Relaxed structures from a DFT study of the fcc Ir(111) / about 10 Å of melt-quenched TaN / fcc Ir(111) junction

They can include metastable forms and reference structures, such as a clean host or a free molecule. Learned potentials proposed many of the starting structures, and made any amorphous part.

The stack (Ir120N32Ta32), relaxed in r2SCAN under constraints:
184
Lattice="9.4182 0 0 -4.7091 8.1564 0 0 0 44" pbc="T T F"
Ir 3.139 0 6.5
Ir 7.849 0 6.5
Ir 0.785 1.359 6.5
Ir 5.494 1.359 6.5
Ir -1.57 2.719 6.5
Ir 3.139 2.719 6.5
Ir 0.785 4.078 6.5
Ir 5.494 4.078 6.5
Ir -1.57 5.438 6.5
Ir 3.139 5.438 6.5
Ir -3.924 6.797 6.5
Ir 0.785 6.797 6.5
Ir 1.57 0 8.72
Ir 6.279 0 8.72
Ir -0.785 1.359 8.72
Ir 3.924 1.359 8.72
Ir 1.57 2.719 8.72
Ir 6.279 2.719 8.72
Ir -0.785 4.078 8.72
Ir 3.924 4.078 8.72
Ir -3.139 5.438 8.72
Ir 1.57 5.438 8.72
Ir -0.785 6.797 8.72
Ir 3.924 6.797 8.72
Ir 9.412 0.006 10.917
Ir 2.359 1.358 10.928
Ir 7.059 1.354 10.911
Ir 0.003 2.715 10.92
Ir 4.71 2.717 10.911
Ir 2.353 4.084 10.913
Ir 7.059 4.069 10.907
Ir 0.007 5.435 10.909
Ir 4.711 5.443 10.914
Ir -2.349 6.795 10.923
Ir 2.355 6.791 10.923
Ir 0 8.147 10.912
Ir 5.488 1.337 13.101
Ir -1.565 2.711 13.12
Ir 3.136 2.743 13.136
Ir 0.807 4.075 13.13
Ir 5.479 4.076 13.111
Ir -1.583 5.431 13.105
Ir -3.936 6.828 13.129
Ir 0.808 6.791 13.138
Ir 3.145 0.001 13.16
Ir 0.79 1.361 13.166
Ir 3.155 5.421 13.161
Ir 3.138 8.14 13.153
Ir 3.984 1.418 15.312
Ir 6.308 2.655 15.342
Ir -0.831 4.115 15.325
Ir -3.16 5.488 15.306
Ir -0.715 6.729 15.314
Ir 8.588 1.379 15.36
Ir 1.624 2.804 15.384
Ir 3.899 6.771 15.398
Ir 1.606 0.073 15.463
Ir 1.595 5.477 15.497
Ir 1.589 8.152 15.652
Ir 3.978 4.056 15.789
N 1.604 3.15 17.433
Ta 6.544 4.033 17.42
Ta -0.786 8.07 17.48
N 1.983 0.367 17.583
Ta -3.875 6.843 17.618
Ta 0.381 1.64 17.662
Ta 0.14 4.709 17.722
Ta 6.879 1.203 17.84
Ta 2.543 6.51 17.925
N -1.234 3.007 18.22
Ta 3.447 3.718 18.301
N -2.217 5.7 18.315
N 3.893 8.152 18.298
N 0.292 6.585 18.552
N 5.031 1.022 18.69
N 4.23 5.6 18.692
N 5.518 3.438 19.074
N 1.908 4.827 19.077
N 0.419 1.881 19.897
N -3.335 7.339 19.865
Ta -1.294 6.338 19.994
N 2.987 2.56 20.085
Ta 5.711 5.243 20.169
Ta 1.141 7.718 20.166
N 7.077 1.197 20.285
Ta -1.521 3.001 20.275
Ta 4.11 7.959 20.47
Ta 4.944 2.083 20.603
Ta 1.369 3.818 20.75
Ta 2.047 0.888 20.877
N 3.945 0.061 20.951
N 0.722 5.929 21.333
N 6.26 3.737 21.524
N 4.451 6.013 21.578
N -0.361 3.48 21.874
N -2.135 6.172 21.977
N 2.526 4.245 22.407
Ta 2.526 6.355 22.389
N 8.293 0.025 22.628
N 4.569 2.152 22.724
Ta -0.325 6.988 22.715
Ta 4.63 4.23 22.838
Ta -0.105 1.752 22.927
N 1.849 0.583 23.038
Ta -1.755 4.462 23.099
Ta -3.885 7.037 23.082
Ta 6.311 0.943 23.346
Ta 2.588 2.463 23.475
N 7.487 2.544 23.74
N 1.555 7.062 24.07
N 5.958 5.107 24.152
N -0.834 5.912 24.405
N 0.766 2.572 24.628
N 3.614 3.83 24.758
N 4.981 7.423 25.079
N 5.816 1.006 25.291
Ta -1.038 2.446 25.622
Ta -0.053 7.422 25.636
Ta 1.604 0.68 25.747
Ta 4.459 5.488 25.679
Ta 2.826 7.83 25.744
Ta -2.073 5.16 25.828
Ta 4.406 2.242 25.882
Ta 1.773 3.905 25.898
Ir 3.413 1.022 27.877
Ir 8.089 1.094 27.933
Ir 1.042 2.409 27.862
Ir -1.31 3.816 27.94
Ir 3.435 3.835 27.931
Ir 1.026 5.218 27.935
Ir -1.295 6.525 27.922
Ir 5.788 2.473 28.047
Ir 5.774 5.205 27.987
Ir 3.413 6.542 27.959
Ir 1.104 7.847 28.039
Ir -3.638 7.9 28.092
Ir 1.851 1.09 30.239
Ir 6.556 1.095 30.227
Ir 4.195 2.441 30.222
Ir 1.842 3.804 30.213
Ir -0.507 5.164 30.222
Ir -2.857 6.518 30.25
Ir 4.192 7.879 30.248
Ir -0.493 2.443 30.251
Ir 6.565 3.819 30.255
Ir 4.194 5.16 30.264
Ir 1.845 6.508 30.253
Ir -0.503 7.89 30.253
Ir 2.633 2.446 32.441
Ir 0.278 3.806 32.447
Ir 0.279 1.083 32.46
Ir 4.991 1.088 32.458
Ir 7.344 2.445 32.462
Ir 4.988 3.798 32.454
Ir -2.071 5.162 32.464
Ir 2.631 5.164 32.455
Ir 0.277 6.523 32.465
Ir 4.99 6.525 32.466
Ir -2.076 7.883 32.46
Ir 2.629 7.887 32.464
Ir 3.42 1.086 34.654
Ir 8.129 1.086 34.654
Ir 1.065 2.446 34.654
Ir 5.774 2.446 34.654
Ir -1.289 3.805 34.654
Ir 3.42 3.805 34.654
Ir 1.065 5.165 34.654
Ir 5.774 5.165 34.654
Ir -1.289 6.524 34.654
Ir 3.42 6.524 34.654
Ir -3.644 7.884 34.654
Ir 1.065 7.884 34.654
Ir 1.85 1.086 36.874
Ir 6.559 1.086 36.874
Ir -0.505 2.446 36.874
Ir 4.205 2.446 36.874
Ir 1.85 3.805 36.874
Ir 6.559 3.805 36.874
Ir -0.505 5.165 36.874
Ir 4.205 5.165 36.874
Ir -2.859 6.524 36.874
Ir 1.85 6.524 36.874
Ir -0.505 7.884 36.874
Ir 4.205 7.884 36.874

The stack (Ir120N32Ta32), relaxed in r2SCAN under constraints:
184
Lattice="9.4182 0 0 -4.7091 8.1564 0 0 0 44" pbc="T T F"
Ir 3.139 0 6.5
Ir 7.849 0 6.5
Ir 0.785 1.359 6.5
Ir 5.494 1.359 6.5
Ir -1.57 2.719 6.5
Ir 3.139 2.719 6.5
Ir 0.785 4.078 6.5
Ir 5.494 4.078 6.5
Ir -1.57 5.438 6.5
Ir 3.139 5.438 6.5
Ir -3.924 6.797 6.5
Ir 0.785 6.797 6.5
Ir 1.57 0 8.72
Ir 6.279 0 8.72
Ir -0.785 1.359 8.72
Ir 3.924 1.359 8.72
Ir 1.57 2.719 8.72
Ir 6.279 2.719 8.72
Ir -0.785 4.078 8.72
Ir 3.924 4.078 8.72
Ir -3.139 5.438 8.72
Ir 1.57 5.438 8.72
Ir -0.785 6.797 8.72
Ir 3.924 6.797 8.72
Ir 4.72 0.007 10.905
Ir 2.361 1.361 10.922
Ir 7.059 1.356 10.914
Ir 0 2.715 10.909
Ir 4.708 2.727 10.913
Ir 2.368 4.088 10.921
Ir 7.055 4.08 10.912
Ir 0.01 5.437 10.913
Ir 4.706 5.436 10.912
Ir -2.35 6.791 10.916
Ir 2.357 6.799 10.922
Ir 4.699 8.147 10.915
Ir 3.149 0 13.107
Ir 0.768 1.335 13.089
Ir 5.494 1.377 13.134
Ir 3.146 2.722 13.149
Ir 7.826 2.73 13.117
Ir 0.786 4.076 13.103
Ir -1.56 5.417 13.126
Ir -3.913 6.783 13.137
Ir 0.771 6.819 13.134
Ir 7.845 0.011 13.16
Ir 5.492 4.084 13.153
Ir 3.14 5.447 13.181
Ir 1.549 2.68 15.296
Ir -3.106 8.143 15.331
Ir 6.305 0.008 15.389
Ir 3.953 1.368 15.419
Ir 8.572 1.385 15.396
Ir -0.762 4.006 15.354
Ir 6.282 5.41 15.438
Ir 1.528 5.475 15.389
Ir -0.825 6.842 15.373
Ir 3.931 4.014 15.46
Ir 3.957 6.796 15.47
Ir 6.231 2.713 15.703
N 0.766 5.654 17.362
Ta 0.699 0.896 17.47
Ta 1.806 3.926 17.535
Ta -1.377 5.09 17.539
Ta 2.361 6.9 17.605
Ta 5.154 5.864 17.743
Ta -1.2 8.109 17.707
Ta 7.041 1.931 17.947
Ta 4.338 2.757 17.868
N 3.427 4.867 18.231
N 2.369 1.809 18.284
N -3.052 7.38 18.37
N 8.352 0.501 18.496
N 5.364 0.674 18.476
N -1.608 3.507 19.029
N -0.825 6.38 19.209
N 1.339 4.017 19.498
N 2.286 6.678 19.64
N 3.973 3.047 20.036
Ta 5.969 3.957 20.093
N 5.015 5.875 20.093
Ta 0.625 7.59 20.171
Ta -0.392 4.567 20.338
Ta 3.983 7.807 20.254
Ta 1.891 2.249 20.355
Ta -2.504 6.882 20.37
Ta 3.063 4.976 20.457
N 1.023 0.46 20.733
N -2.101 5.05 21.446
Ta 4.317 1.614 21.576
N 0.238 3.024 21.629
N 5.954 2.733 21.707
N -0.899 7.713 21.661
N 0.922 5.554 21.824
Ta 7.057 1.085 22.158
N 2.441 1.862 22.492
N 3.934 4.686 22.521
Ta 0.269 1.441 22.946
Ta 2.003 3.886 22.912
Ta -0.636 4.362 23.229
Ta 0.699 7.079 23.188
Ta 6.012 3.902 23.44
Ta 3.984 6.455 23.442
N -3.848 7.639 23.383
Ta -1.926 8.044 23.43
N 7.802 2.572 23.46
N 2.543 7.942 23.603
N -1.158 6.265 23.946
N 5.611 5.516 24.778
N 5.348 2.696 24.855
N 2.483 3.73 24.922
N -0.26 1.163 25.111
N 2.568 0.811 25.229
N -0.252 4.068 25.289
N 3.255 6.085 25.331
N 0.787 7.426 25.318
Ta 7.527 2.653 25.624
Ta -1.908 5.381 25.699
Ta -3.779 7.638 25.746
Ta 4.546 1.01 25.752
Ta 1.184 2.468 25.824
Ta 1.315 5.406 25.798
Ta 2.718 7.994 25.789
Ta 4.216 4.288 25.869
Ir 6.606 1.255 27.859
Ir 6.611 3.971 27.9
Ir -2.787 6.683 27.944
Ir 4.259 2.605 28.031
Ir 1.896 4 27.998
Ir 1.866 1.245 28.085
Ir -0.482 2.62 28.099
Ir -0.454 5.4 28.065
Ir 4.234 8.015 28.067
Ir 4.279 5.348 28.187
Ir 1.907 6.7 28.166
Ir -0.47 8.085 28.159
Ir 3.468 1.263 30.326
Ir 8.176 1.269 30.299
Ir 1.123 2.613 30.31
Ir 5.822 2.625 30.287
Ir -1.239 3.987 30.295
Ir 3.473 3.985 30.325
Ir 1.115 5.322 30.338
Ir 5.84 5.34 30.319
Ir -1.245 6.687 30.337
Ir -3.59 8.058 30.342
Ir 1.113 8.071 30.329
Ir 3.467 6.716 30.355
Ir 0.323 1.264 32.542
Ir 5.045 1.267 32.541
Ir 2.69 2.619 32.536
Ir 7.389 2.622 32.529
Ir 0.327 3.971 32.531
Ir 5.045 3.976 32.543
Ir -2.029 5.331 32.545
Ir 2.687 5.34 32.545
Ir 0.332 6.696 32.547
Ir 5.041 6.699 32.546
Ir -2.025 8.052 32.541
Ir 2.678 8.07 32.546
Ir 1.897 1.262 34.736
Ir 6.606 1.262 34.736
Ir -0.457 2.621 34.736
Ir 4.252 2.621 34.736
Ir 1.897 3.981 34.736
Ir 6.606 3.981 34.736
Ir -0.457 5.34 34.736
Ir 4.252 5.34 34.736
Ir -2.812 6.7 34.736
Ir 1.897 6.7 34.736
Ir -0.457 8.059 34.736
Ir 4.252 8.059 34.736
Ir 3.467 1.262 36.956
Ir 8.176 1.262 36.956
Ir 1.112 2.621 36.956
Ir 5.821 2.621 36.956
Ir -1.242 3.981 36.956
Ir 3.467 3.981 36.956
Ir 1.112 5.34 36.956
Ir 5.821 5.34 36.956
Ir -1.242 6.7 36.956
Ir 3.467 6.7 36.956
Ir -3.597 8.059 36.956
Ir 1.112 8.059 36.956

The stack (Ir120N32Ta32), relaxed in r2SCAN under constraints:
184
Lattice="9.4182 0 0 -4.7091 8.1564 0 0 0 44" pbc="T T F"
Ir 3.139 0 6.5
Ir 7.849 0 6.5
Ir 0.785 1.359 6.5
Ir 5.494 1.359 6.5
Ir -1.57 2.719 6.5
Ir 3.139 2.719 6.5
Ir 0.785 4.078 6.5
Ir 5.494 4.078 6.5
Ir -1.57 5.438 6.5
Ir 3.139 5.438 6.5
Ir -3.924 6.797 6.5
Ir 0.785 6.797 6.5
Ir 1.57 0 8.72
Ir 6.279 0 8.72
Ir -0.785 1.359 8.72
Ir 3.924 1.359 8.72
Ir 1.57 2.719 8.72
Ir 6.279 2.719 8.72
Ir -0.785 4.078 8.72
Ir 3.924 4.078 8.72
Ir -3.139 5.438 8.72
Ir 1.57 5.438 8.72
Ir -0.785 6.797 8.72
Ir 3.924 6.797 8.72
Ir 2.345 1.344 10.907
Ir 7.066 1.36 10.911
Ir 0.003 2.723 10.913
Ir 4.711 2.716 10.908
Ir -2.356 4.093 10.912
Ir 2.353 4.081 10.911
Ir -0.002 5.443 10.92
Ir 4.713 5.443 10.913
Ir -2.363 6.795 10.923
Ir 2.355 6.797 10.918
Ir -0.002 8.149 10.926
Ir -4.704 8.155 10.915
Ir 7.839 0.004 13.129
Ir 0.794 1.369 13.144
Ir 5.507 1.353 13.123
Ir -1.569 2.726 13.11
Ir 3.125 2.7 13.083
Ir 0.788 4.088 13.14
Ir 5.504 4.078 13.115
Ir 3.128 5.441 13.124
Ir -1.563 8.141 13.149
Ir -1.562 5.451 13.161
Ir -3.918 6.796 13.15
Ir 0.805 6.788 13.182
Ir 3.918 4.076 15.207
Ir 8.621 1.344 15.276
Ir 3.912 1.383 15.29
Ir -0.808 4.057 15.336
Ir 3.966 6.81 15.345
Ir -0.791 6.798 15.408
Ir 1.558 2.721 15.539
Ir 6.299 2.757 15.462
Ir 1.582 8.134 15.521
Ir -3.14 5.441 15.647
Ir 1.574 5.43 15.621
Ir -3.101 8.148 15.565
Ta 4.213 5.098 17.506
Ta 5.448 1.564 17.57
Ta 8.816 0.409 17.671
Ta 2.578 1.664 17.652
Ta 0.503 3.828 17.73
Ta 7.132 3.951 17.761
Ta 1.004 6.774 17.84
Ta -2.27 6.852 17.788
N 4.055 3.086 18.201
N 4.045 0.128 18.293
N -0.981 2.417 18.284
N 3.354 6.7 18.273
N -0.758 5.414 18.351
N 1.262 0.273 18.518
N 5.849 5.309 18.788
N 6.55 0.397 18.904
N 1.544 2.783 19.117
Ta 4.989 3.457 19.962
Ta 7.542 1.882 20.111
N 1.082 6.395 20.243
Ta 3.041 7.188 20.219
Ta 4.838 0.072 20.276
Ta 1.956 4.261 20.424
Ta 1.348 1.116 20.462
Ta -0.813 5.357 20.535
N 7.16 3.899 20.553
N -1.773 7.319 20.627
N 3.856 5.075 20.711
N 5.631 1.821 20.893
N 3.136 2.491 20.915
N 4.924 7.599 20.9
Ta 5.908 5.858 21.014
N -0.221 2.04 21.395
N 0.453 4.473 21.91
N 3.596 2.718 22.256
N 2.96 6.878 22.41
N -1.91 5.528 22.461
N 0.138 8.107 22.462
N 1.618 0.91 22.602
Ta -1.295 3.394 22.629
Ta 8.902 0.332 22.682
Ta 1.127 6.32 22.715
Ta -1.775 7.624 22.744
Ta 5.373 2.003 22.939
Ta 1.544 3.011 22.945
Ta 3.751 4.875 22.872
Ta 6.379 5.258 24.139
N 6.663 3.099 24.191
N -0.046 3.639 24.418
N 2.746 3.907 24.473
N 4.474 1.368 24.716
N 0.832 6.501 24.696
N 7.885 0.009 24.848
N 4.512 5.556 24.828
N -2.23 7.077 24.758
N 0.872 1.254 25.178
Ta -1.132 2.045 25.394
Ta 4.748 3.39 25.465
Ta -0.624 5.368 25.622
Ta 2.679 5.85 25.616
Ta 5.972 0.254 25.697
Ta 5.081 7.474 25.707
Ta 2.884 0.714 25.82
Ta 1.463 3.165 25.853
Ir 6.486 4.788 27.33
Ir 6.488 2.067 27.544
Ir -0.594 3.395 27.676
Ir 4.124 3.409 27.924
Ir 1.783 4.766 27.909
Ir 4.144 6.142 27.926
Ir 1.779 7.417 27.93
Ir 4.198 0.65 27.973
Ir 8.832 0.713 27.967
Ir -0.609 6.119 28
Ir -2.933 7.471 27.963
Ir 1.805 2.008 28.09
Ir 4.951 2.055 30.148
Ir 7.297 3.385 30.126
Ir 4.958 4.739 30.119
Ir 2.605 0.636 30.244
Ir 7.284 0.663 30.164
Ir 0.213 2.026 30.19
Ir 2.577 3.396 30.205
Ir 0.212 4.755 30.165
Ir -2.138 6.083 30.178
Ir 2.602 6.095 30.215
Ir 0.244 7.469 30.212
Ir 4.935 7.467 30.186
Ir 1.008 0.667 32.403
Ir 5.729 0.685 32.4
Ir 3.373 2.035 32.401
Ir 8.065 2.039 32.39
Ir 0.997 3.391 32.399
Ir 5.73 3.39 32.392
Ir -1.349 4.737 32.4
Ir 3.376 4.736 32.402
Ir 1.015 6.103 32.404
Ir 5.718 6.097 32.395
Ir -1.335 7.453 32.41
Ir 3.369 7.469 32.398
Ir 4.153 0.669 34.594
Ir 8.862 0.669 34.594
Ir 1.798 2.029 34.594
Ir 6.507 2.029 34.594
Ir -0.556 3.388 34.594
Ir 4.153 3.388 34.594
Ir 1.798 4.747 34.594
Ir 6.507 4.747 34.594
Ir -0.556 6.107 34.594
Ir 4.153 6.107 34.594
Ir -2.911 7.466 34.594
Ir 1.798 7.466 34.594
Ir 2.583 0.669 36.814
Ir 7.292 0.669 36.814
Ir 0.229 2.029 36.814
Ir 4.938 2.029 36.814
Ir 2.583 3.388 36.814
Ir 7.292 3.388 36.814
Ir 0.229 4.747 36.814
Ir 4.938 4.747 36.814
Ir -2.126 6.107 36.814
Ir 2.583 6.107 36.814
Ir 0.229 7.466 36.814
Ir 4.938 7.466 36.814

One of the parted halves (Ir72N32Ta32), relaxed in r2SCAN with the first 24 atoms held:
136
Lattice="9.4182 0 0 -4.7091 8.1564 0 0 0 44" pbc="T T F"
Ir 3.139 0 6.5
Ir 7.849 0 6.5
Ir 0.785 1.359 6.5
Ir 5.494 1.359 6.5
Ir -1.57 2.719 6.5
Ir 3.139 2.719 6.5
Ir 0.785 4.078 6.5
Ir 5.494 4.078 6.5
Ir -1.57 5.438 6.5
Ir 3.139 5.438 6.5
Ir -3.924 6.797 6.5
Ir 0.785 6.797 6.5
Ir 1.57 0 8.72
Ir 6.279 0 8.72
Ir -0.785 1.359 8.72
Ir 3.924 1.359 8.72
Ir 1.57 2.719 8.72
Ir 6.279 2.719 8.72
Ir -0.785 4.078 8.72
Ir 3.924 4.078 8.72
Ir -3.139 5.438 8.72
Ir 1.57 5.438 8.72
Ir -0.785 6.797 8.72
Ir 3.924 6.797 8.72
Ir 2.345 1.343 10.907
Ir 7.066 1.359 10.911
Ir 0.002 2.722 10.913
Ir 4.711 2.715 10.908
Ir -2.356 4.093 10.912
Ir 2.353 4.081 10.91
Ir -0.002 5.442 10.919
Ir 4.713 5.443 10.913
Ir -2.363 6.795 10.923
Ir 2.355 6.796 10.918
Ir -0.002 8.148 10.925
Ir -4.704 8.155 10.915
Ir 7.839 0.003 13.128
Ir 0.795 1.368 13.144
Ir 5.507 1.353 13.123
Ir -1.569 2.726 13.11
Ir 3.125 2.699 13.083
Ir 0.789 4.087 13.14
Ir 5.504 4.077 13.115
Ir 3.128 5.44 13.123
Ir -3.917 6.796 13.15
Ir -1.563 8.141 13.149
Ir -1.562 5.451 13.161
Ir 0.804 6.787 13.182
Ir 3.918 4.075 15.208
Ir 8.621 1.343 15.274
Ir 3.912 1.381 15.291
Ir -0.808 4.057 15.335
Ir 3.967 6.809 15.341
Ir -0.793 6.797 15.41
Ir 1.559 2.72 15.541
Ir 6.299 2.756 15.461
Ir 1.582 8.133 15.52
Ir -3.14 5.44 15.649
Ir 1.574 5.43 15.617
Ir -3.104 8.147 15.573
Ta 4.22 5.1 17.504
Ta 5.456 1.552 17.568
Ta 8.836 0.413 17.667
Ta 2.589 1.666 17.654
Ta 0.51 3.83 17.73
Ta 7.138 3.947 17.756
Ta 1.003 6.765 17.842
Ta -2.267 6.853 17.795
N 4.072 3.083 18.204
N 4.047 0.124 18.295
N -0.972 2.416 18.285
N 3.374 6.708 18.264
N -0.755 5.409 18.356
N 1.274 0.282 18.529
N 5.858 5.302 18.794
N 6.544 0.385 18.909
N 1.566 2.797 19.112
Ta 4.989 3.471 19.963
Ta 7.517 1.881 20.105
N 1.087 6.386 20.241
Ta 3.044 7.182 20.209
Ta 4.837 0.058 20.282
Ta 1.957 4.27 20.431
Ta 1.353 1.137 20.465
Ta -0.802 5.348 20.544
N 7.159 3.899 20.586
N -1.763 7.308 20.629
N 3.86 5.083 20.717
N 5.603 1.827 20.888
N 4.932 7.601 20.888
N 3.105 2.506 20.954
Ta 5.919 5.863 21.031
N -0.232 2.056 21.318
N 0.482 4.46 21.928
N 3.573 2.721 22.292
N 2.96 6.887 22.404
N -1.88 5.547 22.486
N 0.132 8.127 22.464
Ta 8.853 0.376 22.619
N 1.582 0.918 22.601
Ta -1.268 3.396 22.614
Ta 1.134 6.333 22.706
Ta -1.777 7.655 22.739
Ta 5.387 2.029 22.937
Ta 3.769 4.883 22.876
Ta 1.529 3.004 23.058
N 6.708 3.127 24.177
Ta -2.997 5.28 24.164
N 0.005 3.74 24.487
N 2.773 3.943 24.535
N 4.524 1.407 24.735
N 0.93 6.58 24.69
N 7.992 0.064 24.807
N 4.553 5.627 24.784
N -2.167 7.127 24.757
N 1.04 1.382 25.173
Ta -1.035 2.1 25.387
Ta 4.757 3.426 25.454
Ta -0.552 5.499 25.637
Ta 2.76 5.928 25.624
Ta 6.047 0.339 25.709
Ta -4.261 7.561 25.698
Ta 2.967 0.734 25.924
Ta 1.543 3.218 25.997
Ir 6.5 4.915 27.2
Ir 6.518 2.242 27.435
Ir -0.594 3.555 27.588
Ir 8.875 0.853 27.793
Ir 4.067 3.548 27.775
Ir 4.189 6.26 27.789
Ir 1.805 4.954 27.88
Ir -0.563 6.298 27.865
Ir -2.919 7.59 27.911
Ir 1.852 7.554 27.854
Ir 4.281 0.842 27.973
Ir 1.863 2.069 28.167

One of the parted halves (Ir72N32Ta32), relaxed in r2SCAN with the first 24 atoms held:
136
Lattice="9.4182 0 0 -4.7091 8.1564 0 0 0 44" pbc="T T F"
Ir 3.139 0 6.5
Ir 7.849 0 6.5
Ir 0.785 1.359 6.5
Ir 5.494 1.359 6.5
Ir -1.57 2.719 6.5
Ir 3.139 2.719 6.5
Ir 0.785 4.078 6.5
Ir 5.494 4.078 6.5
Ir -1.57 5.438 6.5
Ir 3.139 5.438 6.5
Ir -3.924 6.797 6.5
Ir 0.785 6.797 6.5
Ir 1.57 0 8.72
Ir 6.279 0 8.72
Ir -0.785 1.359 8.72
Ir 3.924 1.359 8.72
Ir 1.57 2.719 8.72
Ir 6.279 2.719 8.72
Ir -0.785 4.078 8.72
Ir 3.924 4.078 8.72
Ir -3.139 5.438 8.72
Ir 1.57 5.438 8.72
Ir -0.785 6.797 8.72
Ir 3.924 6.797 8.72
Ir 4.72 0.007 10.905
Ir 2.36 1.361 10.921
Ir 7.059 1.356 10.914
Ir 0 2.715 10.91
Ir 4.708 2.726 10.913
Ir 2.368 4.088 10.921
Ir 7.055 4.079 10.912
Ir 0.01 5.437 10.913
Ir 4.706 5.436 10.912
Ir -2.349 6.791 10.916
Ir 2.358 6.799 10.922
Ir 4.699 8.147 10.915
Ir 3.151 0 13.105
Ir 0.768 1.336 13.089
Ir 5.495 1.377 13.135
Ir 3.146 2.723 13.148
Ir 7.826 2.729 13.119
Ir 0.785 4.075 13.106
Ir -1.559 5.417 13.126
Ir -3.913 6.783 13.136
Ir 0.773 6.818 13.133
Ir 7.845 0.012 13.163
Ir 5.492 4.083 13.151
Ir 3.14 5.447 13.181
Ir 1.549 2.679 15.297
Ir -3.106 8.144 15.325
Ir 6.305 0.007 15.392
Ir 3.954 1.371 15.416
Ir 8.575 1.386 15.401
Ir -0.764 4.009 15.36
Ir 6.283 5.41 15.435
Ir 1.528 5.474 15.39
Ir -0.823 6.841 15.369
Ir 3.934 4.017 15.463
Ir 3.957 6.796 15.47
Ir 6.232 2.712 15.699
N 0.769 5.653 17.363
Ta 0.709 0.885 17.471
Ta 1.801 3.922 17.537
Ta -1.38 5.119 17.546
Ta 2.367 6.896 17.608
Ta 5.144 5.852 17.74
Ta -1.182 8.115 17.694
Ta 7.05 1.941 17.945
Ta 4.341 2.761 17.87
N 3.42 4.861 18.236
N 2.375 1.803 18.286
N -3.016 7.345 18.339
N 8.354 0.496 18.488
N 5.366 0.692 18.476
N -1.601 3.513 19.03
N -0.799 6.383 19.217
N 1.345 4.015 19.504
N 2.282 6.675 19.648
N 3.971 3.049 20.041
Ta 5.974 3.965 20.097
N 5.011 5.876 20.091
Ta 0.636 7.623 20.169
Ta 3.978 7.804 20.24
Ta -0.387 4.555 20.348
Ta -2.493 6.871 20.349
Ta 1.881 2.244 20.358
Ta 3.056 4.969 20.464
N 1.024 0.45 20.681
N -2.085 5.075 21.423
Ta 4.314 1.642 21.591
N 0.216 3.007 21.637
N -0.89 7.728 21.644
N 5.943 2.772 21.735
N 0.928 5.54 21.856
Ta 7.046 1.107 22.155
N 2.417 1.86 22.488
N 3.907 4.705 22.532
Ta 1.998 3.874 22.932
Ta 0.241 1.434 22.981
Ta -0.658 4.379 23.227
Ta 0.712 7.097 23.189
N -3.842 7.644 23.368
Ta -1.931 8.04 23.409
N 7.772 2.598 23.48
Ta 5.961 3.868 23.516
Ta 3.995 6.436 23.513
N 2.583 7.96 23.598
N -1.154 6.279 23.951
N 5.572 5.527 24.801
N 5.329 2.707 24.94
N 2.478 3.753 24.949
N -0.257 1.186 25.12
N 2.597 0.826 25.19
N -0.265 4.091 25.259
N 0.809 7.456 25.299
N 3.202 6.084 25.36
Ta 7.547 2.653 25.683
Ta -1.932 5.387 25.717
Ta 4.526 0.974 25.843
Ta 1.175 2.51 25.844
Ta 1.269 5.438 25.849
Ta -3.706 7.743 25.812
Ta 2.75 7.985 25.847
Ta 4.183 4.336 25.993
Ir 6.563 1.286 27.829
Ir 6.535 3.99 27.808
Ir -0.478 5.416 27.926
Ir -2.814 6.704 27.888
Ir 1.793 1.276 27.983
Ir 4.205 2.606 27.993
Ir -0.51 2.661 27.999
Ir 1.887 4.026 27.962
Ir 4.215 8.04 27.99
Ir 1.855 6.728 28.105
Ir -0.509 8.087 28.112
Ir 4.248 5.378 28.237

One of the parted halves (Ir48), relaxed in r2SCAN with the first 24 atoms held:
48
Lattice="9.4182 0 0 -4.7091 8.1564 0 0 0 44" pbc="T T F"
Ir 1.897 1.262 34.736
Ir 6.606 1.262 34.736
Ir -0.457 2.621 34.736
Ir 4.252 2.621 34.736
Ir 1.897 3.981 34.736
Ir 6.606 3.981 34.736
Ir -0.457 5.34 34.736
Ir 4.252 5.34 34.736
Ir -2.812 6.7 34.736
Ir 1.897 6.7 34.736
Ir -0.457 8.059 34.736
Ir 4.252 8.059 34.736
Ir 3.467 1.262 36.956
Ir 8.176 1.262 36.956
Ir 1.112 2.621 36.956
Ir 5.821 2.621 36.956
Ir -1.242 3.981 36.956
Ir 3.467 3.981 36.956
Ir 1.112 5.34 36.956
Ir 5.821 5.34 36.956
Ir -1.242 6.7 36.956
Ir 3.467 6.7 36.956
Ir -3.597 8.059 36.956
Ir 1.112 8.059 36.956
Ir 3.466 1.262 30.374
Ir 8.175 1.262 30.375
Ir 1.112 2.621 30.374
Ir 5.821 2.621 30.375
Ir -1.243 3.98 30.375
Ir 3.466 3.98 30.374
Ir 1.112 5.34 30.374
Ir 5.821 5.34 30.374
Ir -1.243 6.699 30.374
Ir 3.466 6.699 30.374
Ir -3.597 8.059 30.374
Ir 1.112 8.058 30.374
Ir 0.33 1.262 32.554
Ir 5.039 1.262 32.553
Ir 2.685 2.621 32.553
Ir 7.394 2.621 32.554
Ir 0.33 3.98 32.554
Ir 5.039 3.981 32.554
Ir -2.024 5.34 32.553
Ir 2.685 5.34 32.553
Ir 0.33 6.699 32.553
Ir 5.039 6.699 32.554
Ir -2.024 8.059 32.553
Ir 2.685 8.059 32.554
